Relaxed structures from a DFT study of self-trapped holes (a peroxide at charge +2) in amorphous In-Ga-Zn oxide (In:Ga:Zn = 3:2:1)

They can include metastable forms and reference structures, such as a clean host or a free molecule. Learned potentials proposed many of the starting structures, and made any amorphous part.

A periodic cell (Ga24In36O102Zn12, charge +2), relaxed in r2SCAN:
174
Lattice="13.0886 0 0 0 13.0886 0 0 0 13.0886" pbc="T T T"
O 8.344 9.893 0.018
O 2.796 0.592 0.064
O 5.114 2.867 0.118
O 3.095 10.775 0.206
O 10.642 0.297 0.313
Ga 7.614 8.223 0.328
O 3.741 5.308 0.384
In 12.564 7.374 0.54
O 3.267 8.084 0.635
O 0.104 1.213 0.88
O 11.593 5.444 1.018
O 10.194 12.146 0.992
O 10.943 8.73 1.077
In 7.228 11.479 1.121
O 8.094 4.69 1.194
O 5.513 10.267 1.227
Ga 8.456 2.786 1.326
O 0.589 9.145 1.277
Ga 1.856 1.465 1.392
O 10.261 3.049 1.362
Zn 4.669 6.797 1.37
O 5.736 0.059 1.511
In 3.813 12.181 1.55
In 0.705 4.71 1.736
O 2.162 3.235 1.834
In 4.229 3.768 1.763
Zn 11.653 1.872 1.879
O 7.805 7.565 2.09
Zn 2.179 8.267 2.273
O 5.49 5.365 2.455
Ga 7.261 5.796 2.485
O 0.786 6.658 2.47
O 2.773 0.532 2.666
In 10.542 4.574 2.752
In 9.737 8.252 2.768
O 8.361 11.477 2.833
O 7.827 2.099 2.893
O 12.444 3.63 2.944
In 12.749 9.982 2.892
Zn 4.996 9.531 3.002
Zn 9.883 12.613 2.95
Zn 6.065 1.247 3.119
O 4.02 7.842 3.213
O 11.39 0.574 3.262
O 3.78 11.049 3.363
O 4.654 2.64 3.588
O 10.29 6.409 3.573
O 0.598 11.678 3.624
O 10.925 9.746 3.753
O 1.251 8.98 3.915
Ga 12.925 0.154 4.11
O 0.87 1.679 4.201
O 7.453 5.3 4.245
O 6.255 10.305 4.318
In 2.995 1.487 4.508
Ga 7.626 11.842 4.489
O 6.084 12.923 4.457
Ga 0.121 3.327 4.578
O 9.807 3.622 4.581
In 0.736 6.944 4.555
Ga 8.567 2.181 4.726
O 8.989 0.262 4.777
In 5.789 4.098 4.844
O 8.81 8.282 4.776
In 2.189 10.738 4.777
O 1.121 4.852 4.864
Ga 3.954 7.071 4.899
O 3.948 5.16 4.962
Ga 4.84 11.607 5.003
In 8.994 6.194 5.298
O 6.834 2.372 5.423
O 3.253 12.72 5.461
In 6.986 8.886 5.62
In 10.222 9.633 5.72
O 5.533 7.355 5.753
O 12.455 0.094 5.919
O 2.396 7.265 5.891
O 3.96 10.177 5.909
O 8.433 10.837 5.855
Ga 2.572 4.508 6.002
O 12.707 7.588 6.14
O 2.354 2.649 6.226
O 12.322 3.147 6.169
In 10.357 0.16 6.435
Ga 10.577 3.657 6.519
O 0.992 10.455 6.505
Zn 6.032 1.016 6.554
O 9.464 2.169 6.627
O 10.463 5.505 6.551
O 11.11 11.142 6.803
O 5.881 4.534 6.983
O 7.846 6.899 7.025
O 5.899 12.185 6.968
In 0.347 1.662 7.177
Ga 6.104 6.343 7.217
Ga 12.89 11.688 7.151
Ga 11.495 6.851 7.332
In 1.27 8.556 7.26
O 10.32 8.324 7.441
Zn 3.087 12.644 7.411
O 6.694 9.445 7.615
Zn 4.946 10.284 7.557
O 2.527 4.888 7.813
In 7.746 11.409 7.816
O 1.19 12.893 7.819
O 4.16 1.162 7.867
O 9.17 12.958 8.15
O 11.678 1.064 8.292
O 6.694 1.697 8.39
Ga 6.201 3.525 8.533
Zn 0.667 4.801 8.57
In 8.263 8.22 8.625
In 8.784 1.991 8.674
O 10.51 3.657 8.697
O 12.283 5.952 8.701
O 5.398 6.875 8.801
O 2.738 8.434 8.792
O 12.881 8.626 8.791
O 3.863 11.309 8.809
In 2.987 2.646 8.902
O 0.78 2.898 8.882
In 3.352 6.385 9.047
In 11.128 9.711 8.98
O 9.079 10.177 9.012
O 7.892 3.942 9.143
O 12.331 11.463 9.058
In 5.308 0.033 9.27
O 4.701 3.766 9.546
Ga 9.412 4.833 9.631
O 6.792 11.776 9.649
O 9.422 6.678 9.655
In 10.723 12.731 9.669
In 11.822 2.432 9.933
Ga 3.209 9.916 9.897
In 0.968 12.504 9.925
O 2.46 0.821 10.045
O 1.511 5.781 10.219
In 13.037 7.218 10.279
O 9.852 1.448 10.444
O 7.488 8.613 10.586
O 1.737 10.727 10.655
In 5.812 7.416 10.903
O 12.544 0.518 10.976
O 4.016 6.309 11.019
O 10.76 9.063 11.05
In 7.948 10.714 10.976
O 4.963 0.95 11.11
O 4.407 9.227 11.137
O 2.798 3.202 11.316
Ga 9.933 7.445 11.273
O 9.829 11.739 11.284
O 12.372 3.626 11.527
Zn 1.151 4.153 11.476
Ga 3.224 1.39 11.602
O 9.591 4.559 11.555
O 6.547 5.397 11.579
In 4.697 4.318 11.684
O 11.562 6.579 11.709
O 0.863 8.102 11.972
Zn 9.083 0.535 12.061
In 2.481 6.683 12.349
Ga 11.273 4.812 12.385
O 7.404 12.434 12.378
Ga 8.095 5.219 12.47
O 8.762 6.99 12.617
In 1.244 10.132 12.605
Ga 12.435 0.048 12.755
In 6.152 1.088 12.777
In 10.613 10.379 12.781
O 12.601 11.315 12.806
O 8.005 2.012 12.859
O 0.868 5.5 12.938
Ga 4.42 9.432 13.009
O 5.843 7.881 13.069

A periodic cell (Ga24In36O102Zn12, charge +2), relaxed in HSE06:
174
Lattice="13.0886 0 0 0 13.0886 0 0 0 13.0886" pbc="T T T"
O 8.317 9.895 0.016
O 2.806 0.586 0.096
O 5.114 2.862 0.105
O 3.057 10.755 0.224
O 10.636 0.256 0.311
Ga 7.603 8.224 0.33
O 3.745 5.297 0.377
In 12.547 7.38 0.536
O 3.255 8.071 0.631
O 0.11 1.195 0.874
O 11.598 5.464 1.015
O 10.9 8.701 1.048
O 10.217 12.13 0.982
In 7.199 11.474 1.114
O 8.092 4.684 1.197
O 5.485 10.277 1.212
Ga 8.473 2.789 1.32
O 0.545 9.144 1.285
Ga 1.852 1.463 1.413
O 10.276 3.052 1.376
Zn 4.674 6.79 1.359
O 5.717 0.055 1.501
In 3.798 12.179 1.529
O 2.181 3.237 1.822
In 4.248 3.762 1.752
In 0.744 4.727 1.75
Zn 11.685 1.886 1.894
O 7.808 7.556 2.084
Zn 2.17 8.264 2.262
O 5.505 5.358 2.436
Ga 7.273 5.787 2.494
O 0.798 6.661 2.486
O 2.792 0.526 2.664
In 10.578 4.581 2.743
In 9.738 8.226 2.76
O 8.326 11.524 2.818
O 7.838 2.07 2.87
O 12.478 3.665 2.95
In 12.762 9.974 2.928
Zn 9.861 12.643 2.921
Zn 4.983 9.535 2.988
Zn 6.061 1.239 3.112
O 4.032 7.838 3.211
O 11.39 0.566 3.251
O 3.755 11.054 3.351
O 4.663 2.647 3.585
O 10.217 6.382 3.568
O 0.576 11.668 3.674
O 10.944 9.667 3.76
O 1.27 8.989 3.913
Ga 12.916 0.163 4.117
O 0.873 1.675 4.1
O 7.458 5.289 4.256
O 6.245 10.321 4.3
In 2.988 1.488 4.488
O 9.84 3.565 4.525
Ga 7.62 11.847 4.487
O 6.079 12.931 4.496
Ga 0.195 3.323 4.571
In 0.789 6.95 4.565
Ga 8.57 2.163 4.686
O 8.989 0.262 4.779
O 1.163 4.868 4.846
O 8.786 8.298 4.78
In 2.183 10.735 4.799
In 5.798 4.098 4.859
Ga 3.981 7.079 4.9
Ga 4.802 11.622 4.932
O 3.981 5.171 4.987
In 8.958 6.235 5.316
O 6.859 2.385 5.403
O 3.256 12.743 5.465
In 6.972 8.926 5.618
In 10.203 9.644 5.715
O 5.559 7.37 5.755
O 12.47 0.153 5.927
O 2.428 7.315 5.878
O 3.977 10.224 5.901
O 8.414 10.843 5.852
Ga 2.594 4.507 6.002
O 2.309 2.66 6.14
O 12.354 3.157 6.142
O 12.755 7.542 6.154
In 10.362 0.172 6.422
Ga 10.59 3.65 6.364
Zn 6.108 1.021 6.547
O 10.452 5.488 6.509
O 0.982 10.445 6.514
O 9.496 2.181 6.619
O 11.114 11.195 6.687
O 5.903 4.545 6.993
O 7.851 6.902 7.058
Ga 12.879 11.698 7.13
O 5.937 12.245 7.074
In 0.334 1.676 7.216
Ga 6.105 6.355 7.226
Ga 11.499 6.825 7.304
In 1.26 8.553 7.276
O 10.361 8.326 7.414
Zn 3.084 12.68 7.428
Zn 4.968 10.35 7.548
O 6.705 9.466 7.607
O 2.526 4.934 7.793
In 7.774 11.415 7.835
O 1.172 12.888 7.83
O 4.124 1.188 7.944
O 9.185 12.973 8.133
O 11.689 1.077 8.325
O 6.717 1.721 8.382
Ga 6.202 3.535 8.547
Zn 0.681 4.802 8.555
In 8.255 8.229 8.634
In 8.814 2.03 8.663
O 12.293 5.956 8.683
O 10.499 3.65 8.771
O 5.383 6.875 8.804
O 2.72 8.43 8.798
O 12.897 8.624 8.829
O 3.861 11.309 8.819
O 0.814 2.902 8.884
In 2.982 2.617 9.022
In 3.344 6.396 9.049
In 11.137 9.67 9.012
O 9.104 10.156 8.989
O 12.283 11.45 9.017
O 7.884 3.95 9.169
In 5.354 0.037 9.251
O 4.706 3.76 9.567
Ga 9.404 4.837 9.657
O 9.414 6.684 9.665
O 6.829 11.781 9.669
In 10.703 12.724 9.662
Ga 3.194 9.922 9.893
In 0.929 12.478 9.92
In 11.79 2.423 9.965
O 2.396 0.796 10.109
O 1.507 5.767 10.226
In 13.043 7.191 10.28
O 9.832 1.424 10.44
O 7.451 8.629 10.565
O 1.714 10.717 10.657
In 5.794 7.42 10.906
O 12.516 0.486 10.977
O 4.002 6.311 11.018
In 7.945 10.705 10.99
O 4.959 0.907 11.113
O 10.744 9.051 11.062
O 4.38 9.226 11.141
O 2.807 3.169 11.319
Ga 9.937 7.428 11.282
O 9.822 11.71 11.271
O 12.367 3.609 11.545
Zn 1.153 4.136 11.485
Ga 3.229 1.346 11.625
O 9.586 4.581 11.583
O 6.531 5.411 11.599
In 4.696 4.32 11.687
O 11.569 6.569 11.701
O 0.85 8.081 11.988
Zn 9.074 0.525 12.062
Ga 11.278 4.81 12.392
In 2.476 6.671 12.353
O 7.403 12.435 12.394
Ga 8.082 5.229 12.481
O 8.74 6.999 12.605
In 1.22 10.114 12.604
Ga 12.425 0.031 12.757
In 6.153 1.087 12.773
In 10.605 10.37 12.78
O 12.591 11.298 12.792
O 8 2.003 12.871
O 0.881 5.481 12.949
Ga 4.393 9.429 13.004
O 5.835 7.892 13.066

A periodic cell (Ga24In36O102Zn12, charge +1, net moment 1 μB), relaxed in r2SCAN:
174
Lattice="13.0886 0 0 0 13.0886 0 0 0 13.0886" pbc="T T T"
O 8.338 9.927 0.035
O 2.817 0.657 0.054
O 5.161 2.937 0.134
O 3.04 10.815 0.217
Ga 7.603 8.255 0.342
O 3.725 5.363 0.381
O 10.609 0.353 0.483
In 12.578 7.343 0.535
O 3.233 8.13 0.607
O 0.093 1.262 0.842
O 10.807 8.46 0.923
O 11.608 5.389 1.064
In 7.143 11.513 1.096
O 8.027 4.727 1.18
O 0.516 9.169 1.225
O 5.481 10.291 1.172
Ga 1.832 1.536 1.339
Ga 8.398 2.845 1.364
O 10.205 3.096 1.405
Zn 4.654 6.855 1.357
O 5.665 0.102 1.475
In 3.728 12.27 1.536
O 11.124 11.057 1.695
Zn 11.603 1.878 1.806
In 4.215 3.826 1.754
In 0.672 4.733 1.763
O 2.144 3.282 1.869
O 7.803 7.577 2.094
Zn 2.141 8.345 2.226
Zn 10.143 12.637 2.34
O 5.46 5.426 2.446
Ga 7.231 5.82 2.495
O 0.782 6.691 2.472
O 8.428 11.857 2.647
O 2.648 0.607 2.691
In 9.786 8.138 2.746
In 10.553 4.527 2.84
In 12.734 10.134 2.839
O 7.734 2.249 2.949
O 12.469 3.599 3.005
Zn 4.981 9.606 2.956
Zn 6.032 1.295 3.06
O 4.029 7.924 3.167
O 11.377 0.667 3.295
O 3.793 11.134 3.328
O 4.637 2.683 3.57
O 10.271 6.344 3.642
O 0.598 11.759 3.719
O 11.073 9.412 3.825
O 1.26 9.071 3.857
O 6.348 10.406 4.144
Ga 12.879 0.218 4.174
O 7.422 5.307 4.251
Ga 7.76 12.018 4.379
O 6.126 12.997 4.399
In 3.019 1.529 4.545
In 0.734 7.034 4.531
O 0.859 1.692 4.636
Ga 0.105 3.398 4.662
O 9.773 3.629 4.661
Ga 8.506 2.225 4.774
O 8.776 8.258 4.774
In 2.228 10.779 4.762
O 8.928 0.374 4.872
In 5.755 4.12 4.859
O 1.133 4.904 4.879
O 3.976 5.281 4.903
Ga 3.986 7.181 4.859
Ga 4.927 11.663 4.966
In 8.943 6.186 5.345
O 3.297 12.733 5.448
O 6.795 2.432 5.517
In 6.974 8.999 5.501
O 5.571 7.429 5.726
In 10.221 9.588 5.697
O 8.491 10.902 5.75
O 2.413 7.368 5.827
O 4.063 10.174 5.811
O 12.318 0.038 5.964
Ga 2.632 4.639 5.974
O 12.292 3.232 6.247
O 12.726 7.578 6.164
O 2.708 2.798 6.278
In 10.268 0.151 6.46
O 1.065 10.495 6.537
Zn 6.003 1.011 6.564
Ga 10.528 3.675 6.598
O 10.44 5.516 6.58
O 9.431 2.194 6.725
O 11.118 11.019 6.879
O 5.943 12.142 6.857
O 5.793 4.587 7.004
O 7.853 6.809 7.104
In 0.208 1.631 7.171
Ga 6.079 6.399 7.209
Ga 12.877 11.661 7.167
Ga 11.487 6.849 7.338
In 1.263 8.568 7.257
O 10.29 8.299 7.443
Zn 3.056 12.584 7.386
O 6.744 9.45 7.531
Zn 4.98 10.297 7.506
O 4.202 1.052 7.817
O 2.46 5.056 7.759
In 7.761 11.397 7.765
O 1.165 12.924 7.797
O 9.159 12.937 8.203
O 11.624 1.089 8.355
O 6.659 1.703 8.425
Ga 6.156 3.545 8.528
In 2.989 2.613 8.621
Zn 0.653 4.808 8.556
In 8.264 8.221 8.616
In 8.742 1.984 8.741
O 12.263 5.955 8.715
O 0.815 2.901 8.787
O 10.474 3.68 8.762
O 5.365 6.941 8.789
O 2.722 8.466 8.785
O 12.872 8.639 8.78
O 3.881 11.299 8.76
In 11.121 9.733 8.928
O 9.074 10.196 9.02
In 3.329 6.425 9.052
O 12.331 11.499 9.084
O 7.839 3.944 9.176
In 5.307 0.036 9.298
O 4.603 3.723 9.505
O 6.777 11.757 9.603
Ga 9.355 4.851 9.663
O 9.395 6.685 9.687
In 10.703 12.724 9.74
Ga 3.195 9.947 9.87
In 0.938 12.579 9.94
O 2.448 0.899 9.991
In 11.768 2.446 9.982
O 1.485 5.79 10.235
In 12.995 7.226 10.276
O 9.808 1.431 10.504
O 7.446 8.665 10.551
O 1.755 10.803 10.634
In 5.803 7.444 10.9
O 12.497 0.566 10.996
O 4.003 6.339 11.01
O 10.79 9.032 11.013
In 7.95 10.747 10.975
O 4.935 0.968 11.113
O 4.379 9.263 11.123
Ga 9.938 7.435 11.302
O 9.848 11.709 11.385
O 2.768 3.256 11.501
Zn 1.122 4.189 11.493
O 6.505 5.398 11.528
Ga 3.193 1.457 11.558
O 12.351 3.639 11.553
O 9.546 4.556 11.587
In 4.647 4.339 11.677
O 11.547 6.54 11.723
O 0.856 8.127 11.927
Zn 9.154 0.554 12.224
In 2.461 6.71 12.332
Ga 11.226 4.794 12.431
O 7.397 12.47 12.362
Ga 8.031 5.233 12.462
O 8.681 7.004 12.571
In 1.211 10.155 12.562
O 12.583 11.363 12.64
Ga 12.279 0.092 12.785
In 6.14 1.135 12.761
In 10.659 10.274 12.79
O 7.995 2.027 12.908
O 0.851 5.554 12.969
Ga 4.37 9.48 12.982
O 5.832 7.909 13.06

A periodic cell (Ga24In36O102Zn12, charge +1, net moment 1 μB), relaxed in HSE06:
174
Lattice="13.0886 0 0 0 13.0886 0 0 0 13.0886" pbc="T T T"
O 8.328 9.926 0.031
O 2.819 0.669 0.061
O 5.16 2.95 0.112
Ga 7.596 8.259 0.347
O 3.001 10.813 0.253
O 3.719 5.37 0.363
O 10.589 0.363 0.501
In 12.58 7.349 0.523
O 3.225 8.13 0.598
O 0.094 1.235 0.866
O 10.796 8.435 0.905
O 11.625 5.412 1.075
In 7.126 11.517 1.076
O 8.027 4.73 1.181
O 0.499 9.154 1.242
O 5.471 10.3 1.158
Ga 1.832 1.546 1.34
Zn 4.66 6.864 1.331
O 5.646 0.099 1.448
Ga 8.415 2.858 1.35
O 10.22 3.112 1.41
In 3.709 12.283 1.538
In 4.23 3.841 1.731
O 11.128 11.033 1.724
Zn 11.604 1.871 1.817
O 2.156 3.295 1.845
In 0.702 4.751 1.768
O 7.816 7.571 2.089
Zn 2.144 8.339 2.228
Zn 10.127 12.657 2.34
O 5.474 5.44 2.399
Ga 7.239 5.816 2.505
O 0.809 6.684 2.504
O 8.417 11.837 2.62
O 2.652 0.625 2.694
In 9.795 8.116 2.733
In 10.591 4.534 2.83
O 7.738 2.229 2.915
In 12.749 10.112 2.878
Zn 6.022 1.294 3.033
O 12.504 3.631 3.022
Zn 4.978 9.64 2.953
O 4.048 7.948 3.16
O 11.398 0.656 3.307
O 3.787 11.159 3.333
O 4.656 2.704 3.539
O 10.194 6.317 3.633
O 11.074 9.374 3.82
O 0.57 11.749 3.78
O 1.273 9.081 3.862
Ga 12.889 0.235 4.216
O 6.354 10.413 4.154
O 7.411 5.297 4.262
Ga 7.734 11.991 4.349
O 6.119 12.994 4.371
In 3.05 1.536 4.542
In 0.792 7.024 4.548
O 9.78 3.563 4.594
O 0.899 1.692 4.662
Ga 8.484 2.192 4.713
Ga 0.168 3.397 4.667
O 8.912 0.356 4.821
O 8.762 8.268 4.777
In 2.234 10.78 4.774
In 5.751 4.105 4.879
O 1.193 4.895 4.893
O 4.029 5.329 4.897
Ga 4.017 7.218 4.853
Ga 4.919 11.686 4.972
In 8.902 6.219 5.357
O 6.807 2.425 5.505
In 6.976 9.019 5.507
O 3.3 12.748 5.458
O 5.589 7.458 5.742
In 10.22 9.572 5.684
O 8.517 10.921 5.737
O 2.445 7.439 5.806
O 4.066 10.201 5.813
O 12.285 0.085 6.005
Ga 2.706 4.659 5.97
O 2.929 2.844 6.23
O 12.302 3.233 6.221
O 12.761 7.523 6.17
In 10.22 0.073 6.392
Ga 10.519 3.644 6.408
O 10.411 5.478 6.545
O 1.062 10.493 6.545
Zn 6.024 1.006 6.58
O 9.483 2.161 6.707
O 11.127 11.02 6.818
O 5.976 12.133 6.833
O 5.822 4.596 7.012
O 7.851 6.819 7.125
Ga 6.077 6.409 7.218
Ga 12.869 11.662 7.164
In 0.12 1.639 7.256
Ga 11.486 6.801 7.308
In 1.255 8.569 7.26
O 10.319 8.277 7.418
Zn 3.036 12.578 7.401
O 6.763 9.463 7.524
Zn 4.99 10.318 7.508
O 2.467 5.19 7.705
O 4.227 1.003 7.844
In 7.777 11.391 7.757
O 1.137 12.924 7.807
O 9.181 12.931 8.169
O 6.687 1.704 8.414
O 11.646 1.12 8.5
Ga 6.162 3.54 8.532
Zn 0.692 4.822 8.515
In 3.036 2.566 8.588
In 8.263 8.226 8.623
In 8.774 2.01 8.708
O 0.963 2.931 8.664
O 12.272 5.943 8.695
O 5.358 6.955 8.792
O 2.702 8.495 8.792
O 12.882 8.633 8.796
O 3.889 11.298 8.775
O 10.436 3.648 8.87
In 11.129 9.7 8.924
In 3.322 6.476 9.049
O 9.095 10.18 8.995
O 12.293 11.49 9.066
O 7.822 3.939 9.201
In 5.332 0.025 9.318
O 4.603 3.685 9.497
O 6.805 11.759 9.588
Ga 9.328 4.848 9.695
O 9.373 6.682 9.698
In 10.671 12.696 9.739
Ga 3.164 9.973 9.885
In 0.896 12.597 9.943
O 2.414 0.896 10.005
In 11.624 2.42 10.133
O 1.478 5.792 10.235
In 12.993 7.204 10.267
O 9.736 1.373 10.513
O 7.412 8.687 10.525
O 1.727 10.832 10.659
In 5.789 7.455 10.904
O 12.463 0.525 11.049
O 3.989 6.352 10.998
O 10.774 9.016 11.005
In 7.945 10.74 10.971
O 4.923 0.941 11.118
O 4.347 9.281 11.135
Ga 9.938 7.419 11.304
O 9.839 11.672 11.385
O 2.767 3.254 11.523
Zn 1.124 4.197 11.492
O 6.482 5.412 11.539
Ga 3.181 1.453 11.554
O 12.347 3.63 11.603
O 9.536 4.574 11.627
In 4.629 4.346 11.665
O 11.548 6.533 11.715
O 0.841 8.13 11.925
Zn 9.128 0.526 12.245
In 2.456 6.72 12.327
O 7.375 12.46 12.351
Ga 11.223 4.807 12.454
Ga 8.007 5.25 12.473
O 8.657 7.016 12.553
In 1.184 10.153 12.578
O 12.541 11.328 12.732
Ga 12.255 0.063 12.831
In 6.128 1.145 12.754
In 10.636 10.236 12.787
O 7.979 2.011 12.926
O 0.854 5.573 12.979
O 5.832 7.926 13.048
Ga 4.343 9.496 12.985
